Cubic NaAg3ZrSe4 from first principles

This crystal was modelled from NaAg3TiSe4 (P-43m; itself a constructed crystal) by replacing Ti by Zr.

How was it computed?
We optimised the atoms and lattice with plane-wave r2SCAN in our DFT code, keeping the symmetry. We then ran G0W0@HSE06 (VASP) on the result. For comparison we relaxed it with PBEsol (VASP).

Computing times, on virtual CPUs of a shared AMD EPYC server
Method | k-points | One run
r2SCAN (our DFT code) | 4×4×4 | 29 s on 1 CPU
PBEsol (VASP) | 4×4×4 | not given
SCAN (VASP) | 4×4×4 | not given
MS1 (VASP) | 4×4×4 | not given
HSE06 (VASP) | 3×3×3 | not given
HISS (our DFT code) | 3×3×3 | 45 s on 2 CPUs
G0W0@HSE06 (VASP) | 2×2×2 | not given
evGW0@r2SCAN (VASP) | 2×2×2 | not given
G0W0+BSE (VASP) | 6×6×6 | not given
One run is the wall time to compute the 9-atom cell from scratch, at fixed geometry with those k-points, plus any analysis of its bands, orbitals and charges, which differs between methods. The time of a method with +BSE in its name includes its semilocal bands and screening, but not the run whose gap it borrows.

The G0W0@HSE06 gap is rough, as its basis and k-mesh aren't fully converged.

Where are the atoms?
{"space_group": "P-43m (No. 215)", "abc_angstrom": [6.315, 6.315, 6.315], "angles": [90, 90, 90], "sites": [["Na", "1a", 0, 0, 0], ["Zr", "1b", 0.5, 0.5, 0.5], ["Se", "4e", 0.266, 0.266, 0.266], ["Ag", "3c", 0, 0.5, 0.5]]}

Na has 4 Se at 2.91 Å.

What does the calculation predict?
Property | Method and value
Band gap (eV) | r2SCAN gives 1.58, G0W0@HSE06 gives 2.45, PBEsol gives 1.12
Formation energy (eV/atom) | r2SCAN gives −0.827, PBEsol gives −0.678
Volume per atom (Å³) | r2SCAN gives 27.98, PBEsol gives 26.86
Mean static permittivity | r2SCAN gives 6.9, PBEsol gives 7.4
Bulk modulus (GPa) | PBEsol gives 36
Harmonic-mean electron mass (m_e) | r2SCAN gives 0.301, PBEsol gives 0.254

In r2SCAN the gap is indirect; the valence edge is mainly Se p and Ag d; the conduction edge is mainly Ag s and Se s. The self-consistent evGW0@r2SCAN in the program VASP gives a band gap of 2.20 eV. Excitons were added by the Bethe-Salpeter equation (G0W0+BSE, in VASP), on r2SCAN bands moved rigidly to the gap of G0W0@HSE06. The equation's k-mesh and limited bands can put its refractive index 5% off, or 10% near the absorption edge. Too narrow a borrowed gap puts the excitons too low by as much, and an index too high. In G0W0+BSE, the mean refractive index at 589 nm is 2.58.

What is known of its stability?
At 0 K, r2SCAN finds no imaginary vibration at the zone centre.